Relaxed structures from a DFT study of these cases:
- MoCl5 adsorbed on a full inhibitor layer of pyridine (bound by pyridine → C5H4N* + ½ H2; 4.7 per nm²) on bare Cu(111)
- the reaction MoCl5 → MoCl4* + Cl* at a full inhibitor layer of pyridine (bound by pyridine → C5H4N* + ½ H2; 4.7 per nm²) on bare Cu(111)
- MoCl5 adsorbed on a full inhibitor layer of pyridine (bound by pyridine → C5H4N* + ½ H2; 4.7 per nm²), less one molecule per cell, on bare Cu(111)

They can include metastable forms and reference structures, such as a clean host or a free molecule. Learned potentials proposed many of the starting structures, and made any amorphous part.

A slab (C35Cl5Cu108H28MoN7, net moment 2 μB), relaxed in r2SCAN+rVV10 with the first 54 atoms held:
184
Lattice="13.0813 0 0 -6.5407 11.3288 0 0 0 27.5" pbc="T T F"
Cu 2.907 0 6
Cu 7.267 0 6
Cu 11.628 0 6
Cu 0.727 1.259 6
Cu 5.087 1.259 6
Cu 9.448 1.259 6
Cu -1.454 2.518 6
Cu 2.907 2.518 6
Cu 7.267 2.518 6
Cu 0.727 3.776 6
Cu 5.087 3.776 6
Cu 9.448 3.776 6
Cu -1.454 5.035 6
Cu 2.907 5.035 6
Cu 7.267 5.035 6
Cu -3.634 6.294 6
Cu 0.727 6.294 6
Cu 5.087 6.294 6
Cu -1.454 7.553 6
Cu 2.907 7.553 6
Cu 7.267 7.553 6
Cu -3.634 8.811 6
Cu 0.727 8.811 6
Cu 5.087 8.811 6
Cu -5.814 10.07 6
Cu -1.453 10.07 6
Cu 2.907 10.07 6
Cu 1.454 0 8.055
Cu 5.814 0 8.055
Cu 10.174 0 8.055
Cu -0.727 1.259 8.055
Cu 3.634 1.259 8.055
Cu 7.994 1.259 8.055
Cu 1.454 2.518 8.055
Cu 5.814 2.518 8.055
Cu 10.174 2.518 8.055
Cu -0.727 3.776 8.055
Cu 3.634 3.776 8.055
Cu 7.994 3.776 8.055
Cu -2.907 5.035 8.055
Cu 1.454 5.035 8.055
Cu 5.814 5.035 8.055
Cu -0.727 6.294 8.055
Cu 3.634 6.294 8.055
Cu 7.994 6.294 8.055
Cu -2.907 7.553 8.055
Cu 1.454 7.553 8.055
Cu 5.814 7.553 8.055
Cu -5.087 8.811 8.055
Cu -0.727 8.811 8.055
Cu 3.634 8.811 8.055
Cu -2.907 10.07 8.055
Cu 1.454 10.07 8.055
Cu 5.814 10.07 8.055
Cu 2.176 1.248 10.048
Cu 6.546 1.239 10.047
Cu 0.005 0.014 10.099
Cu 8.714 0.009 10.131
Cu 10.904 1.241 10.139
Cu 4.365 2.491 10.139
Cu 8.743 2.5 10.105
Cu 2.184 3.764 10.132
Cu 6.523 3.775 10.126
Cu 10.899 3.775 10.058
Cu 0.002 5.014 10.105
Cu 4.359 5.001 10.093
Cu 8.715 5.013 10.139
Cu -2.214 6.308 10.113
Cu 2.156 6.277 10.079
Cu 8.701 7.528 10.056
Cu -0.014 7.559 10.1
Cu 4.377 7.552 10.095
Cu -2.174 8.788 10.133
Cu 2.161 8.807 10.074
Cu 6.538 8.788 10.147
Cu -0.014 10.049 10.147
Cu -4.397 10.051 10.084
Cu 4.388 10.056 10.1
Cu -2.166 11.308 10.088
Cu -0.007 2.516 10.153
Cu 6.52 6.27 10.155
Cu 7.294 2.477 12.04
Cu 2.888 7.561 12.044
Cu -3.643 11.276 12.037
Cu 5.159 1.216 12.141
Cu 2.932 2.403 12.128
Cu -1.486 5.073 12.061
Cu 2.88 5.101 12.131
Cu 0.685 6.316 12.122
Cu -3.694 8.807 12.066
Cu 2.943 10.043 12.064
Cu 7.248 0 12.178
Cu 11.691 0.03 12.16
Cu 9.419 1.142 12.217
Cu 0.789 1.279 12.177
Cu -1.459 2.593 12.16
Cu 5.075 3.661 12.222
Cu 9.507 3.77 12.175
Cu 0.699 3.887 12.217
Cu 7.245 4.902 12.196
Cu -3.663 6.344 12.178
Cu 5.024 6.254 12.166
Cu 7.289 7.534 12.187
Cu 5.076 8.713 12.207
Cu 0.812 8.844 12.175
Cu -1.56 9.969 12.201
Cu -5.816 10.111 12.176
Cu -1.473 7.501 12.251
C 6.078 0.388 13.816
C 1.809 2.113 13.798
C 10.416 2.914 13.83
C 4.064 5.509 13.799
C 8.114 6.748 13.855
C 5.702 10.651 13.905
N 1.201 3.315 14.048
N 7.663 5.468 14.048
C -0.602 7.511 14.013
N 5.54 9.303 14.048
N -1.317 10.676 14.043
N 9.792 1.722 14.078
N 4.56 4.26 14.064
N 0.511 8.297 14.055
H 2.711 0.388 14.709
H 7.255 1.909 14.744
H -1.668 4.573 14.735
H 3.171 7.254 14.666
H -4.219 8.498 14.849
C 6.587 1.077 14.924
C 2.236 1.346 14.891
C 10.895 3.643 14.927
C 3.58 6.272 14.874
H -0.496 1.158 14.959
C 8.529 7.473 14.982
C 12.473 0.085 15.056
H 1.981 9.258 15.129
H -2.027 6.463 15.229
C -1.114 7.043 15.234
C 1.108 8.615 15.21
C 5.647 8.712 15.244
C 9.656 1.251 15.316
C 1.014 3.756 15.294
C 4.583 3.781 15.31
H 7.295 3.884 15.307
C 7.645 4.908 15.257
H 5.559 7.633 15.254
C -1.686 10.336 15.277
H 9.182 0.28 15.41
H 4.94 2.766 15.429
H 0.559 4.737 15.393
H -2.384 9.512 15.365
C 6.254 0.693 16.216
C 2.012 1.781 16.188
C 10.726 3.178 16.225
C 3.65 5.798 16.176
C 8.497 6.901 16.249
C 6.007 10.817 16.306
C 10.092 1.959 16.429
C 1.388 3.003 16.398
C 4.165 4.528 16.401
C 8.053 5.593 16.391
C -0.506 7.37 16.438
C 0.635 8.168 16.431
C 5.871 9.436 16.401
C -1.178 10.973 16.4
H 2.3 1.175 17.034
H 3.293 6.404 17.002
H 6.665 1.208 17.079
H -1.982 3.748 17.069
H -4.263 7.472 17.113
H 12.745 0.08 17.195
H 9.963 1.545 17.421
H 1.208 3.36 17.405
H 4.21 4.097 17.393
H 8.02 5.108 17.359
H -0.929 7.038 17.381
H 1.119 8.467 17.352
H 5.964 8.928 17.352
H -1.452 10.636 17.392
Cl -4.171 9.894 18.01
Cl 4.252 1.819 19.157
Cl 1.012 1.176 19.463
Mo -3.473 11.276 19.708
Cl -1.446 10.015 19.832
Cl -3.955 10.824 21.848

A slab (C35Cl5Cu108H28MoN7, net moment 1.2 μB), relaxed in r2SCAN+rVV10 with the first 54 atoms held:
184
Lattice="13.0813 0 0 -6.5407 11.3288 0 0 0 27.5" pbc="T T F"
Cu 2.907 0 6
Cu 7.267 0 6
Cu 11.628 0 6
Cu 0.727 1.259 6
Cu 5.087 1.259 6
Cu 9.448 1.259 6
Cu -1.454 2.518 6
Cu 2.907 2.518 6
Cu 7.267 2.518 6
Cu 0.727 3.776 6
Cu 5.087 3.776 6
Cu 9.448 3.776 6
Cu -1.454 5.035 6
Cu 2.907 5.035 6
Cu 7.267 5.035 6
Cu -3.634 6.294 6
Cu 0.727 6.294 6
Cu 5.087 6.294 6
Cu -1.454 7.553 6
Cu 2.907 7.553 6
Cu 7.267 7.553 6
Cu -3.634 8.811 6
Cu 0.727 8.811 6
Cu 5.087 8.811 6
Cu -5.814 10.07 6
Cu -1.453 10.07 6
Cu 2.907 10.07 6
Cu 1.454 0 8.055
Cu 5.814 0 8.055
Cu 10.174 0 8.055
Cu -0.727 1.259 8.055
Cu 3.634 1.259 8.055
Cu 7.994 1.259 8.055
Cu 1.454 2.518 8.055
Cu 5.814 2.518 8.055
Cu 10.174 2.518 8.055
Cu -0.727 3.776 8.055
Cu 3.634 3.776 8.055
Cu 7.994 3.776 8.055
Cu -2.907 5.035 8.055
Cu 1.454 5.035 8.055
Cu 5.814 5.035 8.055
Cu -0.727 6.294 8.055
Cu 3.634 6.294 8.055
Cu 7.994 6.294 8.055
Cu -2.907 7.553 8.055
Cu 1.454 7.553 8.055
Cu 5.814 7.553 8.055
Cu -5.087 8.811 8.055
Cu -0.727 8.811 8.055
Cu 3.634 8.811 8.055
Cu -2.907 10.07 8.055
Cu 1.454 10.07 8.055
Cu 5.814 10.07 8.055
Cu 2.177 1.251 10.034
Cu 2.178 8.797 10.04
Cu 8.709 0.022 10.108
Cu 6.543 1.247 10.063
Cu 10.917 1.242 10.13
Cu 4.379 2.49 10.125
Cu 8.757 2.506 10.134
Cu 2.172 3.778 10.146
Cu 6.522 3.751 10.092
Cu 10.887 3.772 10.128
Cu 4.35 4.994 10.097
Cu 8.721 4.994 10.105
Cu -2.184 6.275 10.063
Cu 2.16 6.282 10.107
Cu 6.501 6.261 10.11
Cu -0.018 7.544 10.104
Cu 8.682 7.535 10.09
Cu 4.364 7.563 10.138
Cu -2.229 8.788 10.116
Cu -4.396 10.05 10.097
Cu -0.01 10.059 10.096
Cu 4.398 10.066 10.094
Cu -6.499 11.324 10.127
Cu -2.167 11.312 10.086
Cu 0.001 2.524 10.157
Cu 0.008 5.013 10.187
Cu 6.528 8.811 10.182
Cu 9.381 6.259 12.043
Cu 2.919 10.09 12.002
Cu -3.621 11.319 12.019
Cu 11.748 0.047 12.137
Cu 2.978 2.432 12.071
Cu 7.299 2.487 12.064
Cu 7.264 4.946 12.1
Cu -1.486 5.043 12.136
Cu 7.136 7.393 12.117
Cu -1.479 7.542 12.1
Cu 2.863 7.6 12.098
Cu 0.75 8.88 12.069
Cu -1.543 9.958 12.116
Cu 7.265 0.033 12.162
Cu 5.172 1.184 12.196
Cu 9.437 1.163 12.219
Cu 0.829 1.308 12.157
Cu -1.419 2.586 12.182
Cu 5.141 3.662 12.202
Cu 2.902 5.08 12.166
Cu 0.675 6.301 12.221
Cu 4.98 6.258 12.184
Cu -3.771 8.849 12.183
Cu 9.461 3.721 12.341
Cu 0.75 3.836 12.334
Cu 5.002 8.778 12.268
Cu -5.782 10.124 12.409
C 6.109 0.176 13.843
C 2.21 2.166 13.838
C 4.102 5.395 13.832
C 10.792 2.566 13.912
Cl -2.445 6.518 13.922
N 1.501 8.342 13.867
C -4.841 8.847 13.948
C 5.823 10.69 13.899
C 0.786 7.185 13.96
N 7.524 7.693 13.982
N -1.093 10.311 13.984
N 9.955 1.528 14.092
N 4.786 4.237 14.071
N 1.404 3.208 14.203
N 5.199 9.503 14.151
H 3.511 0.615 14.536
Cl 8.266 4.149 14.5
H 2.44 9.953 14.737
H 0.151 1.106 14.792
C 2.832 1.403 14.839
H 3.086 7.021 14.766
H 7.032 1.774 14.939
H -1.309 4.195 14.929
C 3.635 6.113 14.937
C 1.876 9.051 14.945
C 12.777 0.147 14.982
C 6.476 0.846 15.015
H 6.651 6.148 15.028
C -1.91 3.313 15.103
C 7.269 7.032 15.112
C 0.372 6.798 15.244
H -1.84 8.801 15.162
C -4.376 9.341 15.171
C -1.363 9.774 15.17
H -3.865 10.289 15.195
C 9.624 1.158 15.349
C 5.019 3.818 15.311
H 5.567 2.898 15.418
H -0.305 5.966 15.354
C 5.005 9.095 15.406
H 8.798 0.469 15.454
C 1.235 3.491 15.5
H 4.533 8.132 15.531
H 0.631 4.354 15.734
C 2.62 1.671 16.18
C 3.877 5.688 16.235
C 1.582 8.629 16.225
C 6.15 0.326 16.266
C 11.34 2.571 16.339
C 7.783 7.451 16.324
C -4.567 8.629 16.347
C -1.046 10.435 16.349
C 6.062 11.036 16.283
C 4.591 4.52 16.429
C 0.79 7.489 16.369
C 10.365 1.536 16.464
C 1.803 2.741 16.519
C 5.428 9.824 16.504
Mo 9.63 3.752 16.695
H 3.104 1.074 16.946
H -0.922 2.678 17.037
Cl -2.528 5.845 17.022
H -0.123 0.305 17.114
H 3.511 6.265 17.078
H 1.926 9.199 17.079
H 6.431 0.871 17.16
H 7.6 6.872 17.22
H -4.16 9.002 17.282
H -1.285 9.981 17.303
H 10.232 1.023 17.408
H 4.823 4.141 17.415
H 0.483 7.149 17.353
Cl 7.484 3.223 17.484
H 5.282 9.428 17.501
H 1.622 3.018 17.55
Cl 10.308 3.357 18.973

A slab (C35Cl5Cu108H28MoN7, net moment 2.9 μB), relaxed in r2SCAN+rVV10 with the first 54 atoms held:
184
Lattice="13.0813 0 0 -6.5407 11.3288 0 0 0 27.5" pbc="T T F"
Cu 2.907 0 6
Cu 7.267 0 6
Cu 11.628 0 6
Cu 0.727 1.259 6
Cu 5.087 1.259 6
Cu 9.448 1.259 6
Cu -1.454 2.518 6
Cu 2.907 2.518 6
Cu 7.267 2.518 6
Cu 0.727 3.776 6
Cu 5.087 3.776 6
Cu 9.448 3.776 6
Cu -1.454 5.035 6
Cu 2.907 5.035 6
Cu 7.267 5.035 6
Cu -3.634 6.294 6
Cu 0.727 6.294 6
Cu 5.087 6.294 6
Cu -1.454 7.553 6
Cu 2.907 7.553 6
Cu 7.267 7.553 6
Cu -3.634 8.811 6
Cu 0.727 8.811 6
Cu 5.087 8.811 6
Cu -5.814 10.07 6
Cu -1.453 10.07 6
Cu 2.907 10.07 6
Cu 1.454 0 8.055
Cu 5.814 0 8.055
Cu 10.174 0 8.055
Cu -0.727 1.259 8.055
Cu 3.634 1.259 8.055
Cu 7.994 1.259 8.055
Cu 1.454 2.518 8.055
Cu 5.814 2.518 8.055
Cu 10.174 2.518 8.055
Cu -0.727 3.776 8.055
Cu 3.634 3.776 8.055
Cu 7.994 3.776 8.055
Cu -2.907 5.035 8.055
Cu 1.454 5.035 8.055
Cu 5.814 5.035 8.055
Cu -0.727 6.294 8.055
Cu 3.634 6.294 8.055
Cu 7.994 6.294 8.055
Cu -2.907 7.553 8.055
Cu 1.454 7.553 8.055
Cu 5.814 7.553 8.055
Cu -5.087 8.811 8.055
Cu -0.727 8.811 8.055
Cu 3.634 8.811 8.055
Cu -2.907 10.07 8.055
Cu 1.454 10.07 8.055
Cu 5.814 10.07 8.055
Cu 8.698 0.016 10.104
Cu 6.524 1.249 10.055
Cu 10.891 1.246 10.135
Cu 2.17 1.259 10.074
Cu -0.036 2.521 10.148
Cu 8.734 2.51 10.101
Cu 2.148 3.742 10.119
Cu 6.515 3.785 10.098
Cu 10.893 3.776 10.092
Cu 4.34 5.019 10.064
Cu -2.188 6.274 10.067
Cu 2.173 6.289 10.099
Cu 0 7.535 10.107
Cu 8.701 7.533 10.107
Cu -2.203 8.8 10.105
Cu 2.18 8.791 10.05
Cu 0.001 10.049 10.112
Cu -4.385 10.063 10.062
Cu 4.394 10.052 10.086
Cu -2.166 11.309 10.101
Cu 6.551 11.307 10.101
Cu 4.352 2.496 10.157
Cu 0.009 5.017 10.17
Cu 8.698 5.009 10.166
Cu 6.535 6.279 10.163
Cu 4.365 7.544 10.157
Cu 6.543 8.788 10.178
Cu 2.919 0.023 12.039
Cu 7.253 2.509 12.019
Cu 2.91 10.08 11.994
Cu 11.68 0.029 12.135
Cu 0.727 1.272 12.096
Cu -1.467 5.043 12.127
Cu 2.858 5.002 12.061
Cu 9.434 6.277 12.114
Cu -1.443 7.547 12.074
Cu 2.903 7.571 12.136
Cu 0.763 8.845 12.114
Cu -3.681 8.879 12.103
Cu -1.488 9.976 12.148
Cu 7.229 0.036 12.159
Cu 5.139 1.245 12.215
Cu 9.39 1.159 12.19
Cu 2.936 2.458 12.202
Cu 11.567 2.562 12.217
Cu 5.024 3.778 12.16
Cu 9.488 3.752 12.209
Cu 5.003 6.236 12.172
Cu 0.718 6.251 12.212
Cu 7.241 7.44 12.234
Cu 5.067 8.744 12.221
Cu -5.764 10.125 12.243
Cu 0.658 3.758 12.298
Cu 7.325 4.939 12.251
C 5.993 0.304 13.849
C 5.184 5.208 13.849
N 1.816 8.172 13.831
C -4.778 9.265 13.824
C 5.442 10.749 13.944
C 2.337 2.544 14.037
C 10.097 2.952 13.956
Cl -2.305 6.67 13.998
C 1.1 7.016 13.96
N -1.029 10.36 14.027
N 9.527 1.716 14.076
N 6.465 4.771 14.067
N 7.858 7.996 14.062
N 5.204 9.418 14.093
N 1.153 3.202 14.179
H 2.765 9.793 14.664
H -3.952 11.03 14.716
H 3.276 5.578 14.778
H 6.665 2.053 14.883
C 4.295 5.238 14.937
C 2.211 8.893 14.896
C -4.285 10.015 14.898
C 6.3 1.042 14.997
H -0.677 1.254 14.974
C 12.213 0.194 15.086
H 3.925 1.562 15.086
C 10.421 3.627 15.141
H -2.239 4.619 15.089
C 2.974 2.066 15.189
C -1.161 9.811 15.232
H 8.801 0.2 15.255
C 9.27 1.174 15.265
C 6.854 4.353 15.279
C 0.782 6.604 15.258
C 7.952 7.463 15.284
H 5 7.78 15.325
H -1.521 8.789 15.267
C 5.182 8.85 15.302
C 0.6 3.36 15.389
H -0.36 3.854 15.413
H 7.884 4.024 15.365
H 0.169 5.73 15.399
H 7.621 6.443 15.395
C 4.707 4.839 16.199
C 1.955 8.484 16.186
C -4.231 9.478 16.176
C 6.129 0.498 16.267
C 5.636 10.945 16.346
C 2.409 2.239 16.444
C 10.163 3.067 16.388
C 6.006 4.374 16.375
C 1.226 7.312 16.365
C -4.643 8.168 16.371
C -0.862 10.52 16.392
C 9.563 1.82 16.455
C 5.383 9.582 16.46
C 1.191 2.9 16.553
H 4.017 4.878 17.036
H 2.31 9.072 17.023
H -3.86 10.063 17.011
H 6.36 1.089 17.147
H 12.35 0.221 17.23
H 2.915 1.864 17.328
H 10.422 3.603 17.294
H 6.376 4.057 17.341
Cl -1.747 6.38 17.343
H 8.484 7.699 17.345
H 9.34 1.348 17.405
H 0.978 6.964 17.361
H 5.369 9.085 17.422
H -0.995 10.044 17.356
H 0.697 3.058 17.505
Cl 8.193 5.198 18.975
Mo -2.76 5.967 19.361
Cl -1.675 3.923 19.831
Cl -3.168 8.218 19.907

A slab (C35Cu108H28N7), relaxed in r2SCAN+rVV10 with the first 54 atoms held:
178
Lattice="13.0813 0 0 -6.5407 11.3288 0 0 0 25" pbc="T T F"
Cu 2.907 0 6
Cu 7.267 0 6
Cu 11.628 0 6
Cu 0.727 1.259 6
Cu 5.087 1.259 6
Cu 9.448 1.259 6
Cu -1.454 2.518 6
Cu 2.907 2.518 6
Cu 7.267 2.518 6
Cu 0.727 3.776 6
Cu 5.087 3.776 6
Cu 9.448 3.776 6
Cu -1.454 5.035 6
Cu 2.907 5.035 6
Cu 7.267 5.035 6
Cu -3.634 6.294 6
Cu 0.727 6.294 6
Cu 5.087 6.294 6
Cu -1.454 7.553 6
Cu 2.907 7.553 6
Cu 7.267 7.553 6
Cu -3.634 8.811 6
Cu 0.727 8.811 6
Cu 5.087 8.811 6
Cu -5.814 10.07 6
Cu -1.453 10.07 6
Cu 2.907 10.07 6
Cu 1.454 0 8.056
Cu 5.814 0 8.056
Cu 10.174 0 8.056
Cu -0.727 1.259 8.056
Cu 3.634 1.259 8.056
Cu 7.994 1.259 8.056
Cu 1.454 2.518 8.056
Cu 5.814 2.518 8.056
Cu 10.174 2.518 8.056
Cu -0.727 3.776 8.056
Cu 3.634 3.776 8.056
Cu 7.994 3.776 8.056
Cu -2.907 5.035 8.056
Cu 1.454 5.035 8.056
Cu 5.814 5.035 8.056
Cu -0.727 6.294 8.056
Cu 3.634 6.294 8.056
Cu 7.994 6.294 8.056
Cu -2.907 7.553 8.056
Cu 1.454 7.553 8.056
Cu 5.814 7.553 8.056
Cu -5.087 8.811 8.056
Cu -0.727 8.811 8.056
Cu 3.634 8.811 8.056
Cu -2.907 10.07 8.056
Cu 1.454 10.07 8.056
Cu 5.814 10.07 8.056
Cu 6.537 1.254 10.047
Cu 8.713 0.019 10.121
Cu 10.897 1.229 10.134
Cu 2.176 1.252 10.074
Cu -0.017 2.518 10.118
Cu 4.352 2.503 10.148
Cu 8.745 2.504 10.108
Cu 2.155 3.742 10.112
Cu 6.513 3.786 10.11
Cu 10.885 3.765 10.062
Cu 0.014 5.012 10.136
Cu 4.337 5.025 10.057
Cu 8.677 5.003 10.15
Cu -2.19 6.274 10.062
Cu 2.165 6.305 10.12
Cu -0.003 7.537 10.071
Cu 8.698 7.544 10.08
Cu -2.191 8.815 10.113
Cu 2.177 8.796 10.081
Cu 4.383 10.049 10.108
Cu -4.383 10.059 10.068
Cu -0.002 10.06 10.11
Cu -2.159 11.315 10.108
Cu 6.549 11.297 10.112
Cu 6.525 6.277 10.156
Cu 4.344 7.55 10.176
Cu 6.537 8.791 10.177
Cu 2.931 0.008 12.045
Cu 7.273 2.517 12.019
Cu 2.844 5.015 12.045
Cu 2.887 10.076 12.046
Cu 0.737 1.269 12.084
Cu 11.604 2.548 12.118
Cu -1.491 5.038 12.086
Cu -3.611 6.285 12.072
Cu -1.49 7.507 12.083
Cu -3.632 8.836 12.106
Cu 0.7 8.804 12.09
Cu 7.255 0.027 12.153
Cu 11.679 0.014 12.169
Cu 9.429 1.18 12.236
Cu 5.159 1.274 12.174
Cu 2.94 2.45 12.196
Cu 5.02 3.792 12.16
Cu 9.492 3.796 12.192
Cu 4.994 6.24 12.162
Cu 0.641 6.27 12.181
Cu 7.271 7.425 12.186
Cu 2.871 7.592 12.227
Cu 5.076 8.731 12.227
Cu -1.486 9.962 12.199
Cu 0.655 3.78 12.264
Cu 7.314 4.948 12.291
Cu -5.739 10.108 12.252
C 6.039 0.445 13.813
C -4.793 9.28 13.835
C 5.118 5.241 13.855
C 0.828 7.043 13.942
C 2.327 2.56 14.022
C 9.935 3.144 13.972
N 1.933 7.844 14.041
N 8.089 7.927 13.959
N -1.042 10.533 14.047
C 5.486 10.714 13.966
N 9.598 1.828 14.124
N 1.187 3.299 14.149
N 6.406 4.863 14.144
N 5.307 9.368 14.105
H 3.155 5.556 14.687
H 6.866 2.18 14.755
C 6.442 1.2 14.924
C 4.18 5.273 14.907
H -4.207 11.053 14.889
H -0.601 1.206 15.013
H -2.561 4.924 15.012
H -0.833 6.229 15.021
H 8.356 6.198 15.037
C -4.335 9.98 14.961
C 12.325 0.137 15.113
H 3.844 1.493 15.101
C 10.251 3.879 15.127
C 0.07 6.821 15.105
C 8.455 7.273 15.069
C 2.926 2.062 15.189
C 2.259 8.437 15.2
H 3.1 9.116 15.165
H 9.244 0.211 15.344
C 9.525 1.259 15.328
C 0.648 3.541 15.348
H -0.265 4.121 15.348
H 5.316 7.686 15.295
C 5.442 8.764 15.291
H -1.559 9.038 15.348
C -1.152 10.038 15.275
C 6.747 4.505 15.388
H 7.771 4.174 15.527
C -4.058 9.32 16.147
C 6.298 0.706 16.214
C 4.551 4.957 16.203
C -4.159 7.932 16.192
C 0.467 7.342 16.325
C 2.37 2.305 16.435
C 10.176 3.294 16.386
C 1.578 8.182 16.375
C 5.709 9.476 16.449
C -0.769 10.762 16.398
C 5.876 10.856 16.352
C 9.791 1.962 16.495
C 1.204 3.061 16.523
C 5.861 4.555 16.452
H 3.822 5.006 17.005
H -3.73 9.879 17.017
H 6.604 1.308 17.064
H -3.895 7.368 17.079
H 12.641 0.119 17.235
H -0.1 7.129 17.227
H 2.843 1.913 17.33
H 10.407 3.873 17.275
H 1.9 8.651 17.297
H 6.193 4.276 17.444
H 5.808 8.953 17.392
H -0.878 10.327 17.384
H 9.72 1.465 17.455
H 0.73 3.275 17.474

A slab (C35Cl5Cu108H28MoN7, net moment 1.2 μB), relaxed in r2SCAN+rVV10 with the first 54 atoms held:
184
Lattice="13.0813 0 0 -6.5407 11.3288 0 0 0 27.5" pbc="T T F"
Cu 2.907 0 6
Cu 7.267 0 6
Cu 11.628 0 6
Cu 0.727 1.259 6
Cu 5.087 1.259 6
Cu 9.448 1.259 6
Cu -1.454 2.518 6
Cu 2.907 2.518 6
Cu 7.267 2.518 6
Cu 0.727 3.776 6
Cu 5.087 3.776 6
Cu 9.448 3.776 6
Cu -1.454 5.035 6
Cu 2.907 5.035 6
Cu 7.267 5.035 6
Cu -3.634 6.294 6
Cu 0.727 6.294 6
Cu 5.087 6.294 6
Cu -1.454 7.553 6
Cu 2.907 7.553 6
Cu 7.267 7.553 6
Cu -3.634 8.811 6
Cu 0.727 8.811 6
Cu 5.087 8.811 6
Cu -5.814 10.07 6
Cu -1.453 10.07 6
Cu 2.907 10.07 6
Cu 1.454 0 8.055
Cu 5.814 0 8.055
Cu 10.174 0 8.055
Cu -0.727 1.259 8.055
Cu 3.634 1.259 8.055
Cu 7.994 1.259 8.055
Cu 1.454 2.518 8.055
Cu 5.814 2.518 8.055
Cu 10.174 2.518 8.055
Cu -0.727 3.776 8.055
Cu 3.634 3.776 8.055
Cu 7.994 3.776 8.055
Cu -2.907 5.035 8.055
Cu 1.454 5.035 8.055
Cu 5.814 5.035 8.055
Cu -0.727 6.294 8.055
Cu 3.634 6.294 8.055
Cu 7.994 6.294 8.055
Cu -2.907 7.553 8.055
Cu 1.454 7.553 8.055
Cu 5.814 7.553 8.055
Cu -5.087 8.811 8.055
Cu -0.727 8.811 8.055
Cu 3.634 8.811 8.055
Cu -2.907 10.07 8.055
Cu 1.454 10.07 8.055
Cu 5.814 10.07 8.055
Cu 2.179 1.231 10.043
Cu 6.54 1.254 10.038
Cu 2.164 8.808 10.044
Cu 0.029 0.005 10.096
Cu 8.707 0.007 10.086
Cu 10.916 1.238 10.125
Cu 4.368 2.502 10.121
Cu 8.74 2.501 10.103
Cu 2.167 3.755 10.114
Cu 6.516 3.784 10.117
Cu 10.902 3.756 10.106
Cu 0.002 5.004 10.133
Cu 4.352 5.005 10.089
Cu 8.71 5.021 10.099
Cu -2.183 6.295 10.1
Cu 2.126 6.279 10.073
Cu 6.511 6.286 10.14
Cu 8.704 7.532 10.142
Cu -0.02 7.558 10.106
Cu 4.367 7.552 10.093
Cu -4.38 10.011 10.138
Cu -0.025 10.057 10.118
Cu 4.397 10.064 10.088
Cu -2.169 11.297 10.09
Cu -0.01 2.503 10.177
Cu -2.204 8.774 10.215
Cu 6.538 8.788 10.151
Cu 2.862 7.565 12.019
Cu 2.941 10.079 12.014
Cu -3.617 11.263 12.036
Cu 11.731 0.03 12.139
Cu 7.257 0.054 12.121
Cu 5.153 1.234 12.12
Cu 9.417 1.179 12.15
Cu 2.959 2.412 12.08
Cu 7.279 2.532 12.053
Cu 9.412 3.731 12.141
Cu -1.46 5.011 12.096
Cu 2.844 5.086 12.079
Cu -3.626 6.284 12.098
Cu 0.821 8.905 12.1
Cu 0.85 1.264 12.189
Cu -1.46 2.532 12.247
Cu 5.101 3.697 12.226
Cu 0.698 3.831 12.244
Cu 7.231 5.014 12.156
Cu 0.655 6.299 12.196
Cu 4.966 6.259 12.171
Cu 7.226 7.52 12.197
Cu 5.014 8.728 12.196
Cu -1.522 9.972 12.219
Cu 7.238 10.098 12.2
Cu -1.405 7.502 12.292
Cu -3.69 8.724 12.384
C 6.089 0.479 13.768
C 2.069 2.195 13.833
C 3.819 5.363 13.778
C -0.15 7.319 13.934
C 5.843 10.567 13.861
N 9.923 1.234 14.031
C 10.871 2.201 14.04
N 0.778 8.325 13.967
N -1.093 10.632 14.044
N 1.266 3.272 14.077
N 4.588 4.275 14.071
Cl 9.917 5.123 14.062
N 5.322 9.326 14.055
Cl 6.949 6.395 14.291
H -4.598 10.71 14.255
C -3.909 8.708 14.356
H 7.081 2.174 14.64
H 2.702 6.98 14.601
H 3.459 0.823 14.729
C 6.532 1.259 14.837
C 3.338 6.14 14.833
H 0.029 0.991 14.86
C 2.755 1.623 14.914
C -4.317 9.903 14.918
C 12.67 0.014 14.989
H 2.149 9.465 14.986
H 2.122 11.292 15.026
C 1.376 8.714 15.094
C 9.421 0.718 15.157
H -1.217 5.94 15.198
C -0.478 6.727 15.164
C 11.223 2.734 15.284
H -1.197 3.582 15.329
C 1.117 3.75 15.313
C 4.912 3.999 15.33
N -3.582 7.75 15.277
H 4.793 7.814 15.34
C 5.125 8.836 15.281
C -1.273 10.223 15.294
H 0.524 4.648 15.411
H -1.727 9.253 15.42
H 5.508 3.121 15.492
C 3.692 5.866 16.148
Mo 8.702 6.115 16.099
C 6.303 0.863 16.152
C 2.564 2.088 16.205
Cl 7.877 3.884 16.285
C 1.059 8.161 16.323
C -4.364 10.122 16.315
C 5.84 10.877 16.26
C 9.811 1.161 16.401
C 1.708 3.159 16.416
C 4.519 4.789 16.4
C 0.11 7.149 16.351
C 5.35 9.59 16.417
C -0.873 10.984 16.387
C 10.709 2.218 16.459
C -3.272 8.036 16.61
H -4.761 11.054 16.69
H 6.646 1.493 16.966
H 3.11 1.642 17.03
H 3.342 6.5 16.955
H -2.391 7.584 17.05
H 12.572 0.174 17.124
H 1.554 8.513 17.22
C -3.784 9.228 17.163
H 9.386 0.722 17.295
H -0.183 6.673 17.281
H 10.986 2.657 17.409
H 1.544 3.577 17.402
H 4.867 4.548 17.395
H 5.18 9.155 17.393
H -1.053 10.614 17.388
Cl -2.628 5.289 17.568
Cl 7.142 6.798 17.699
H -3.642 9.436 18.217
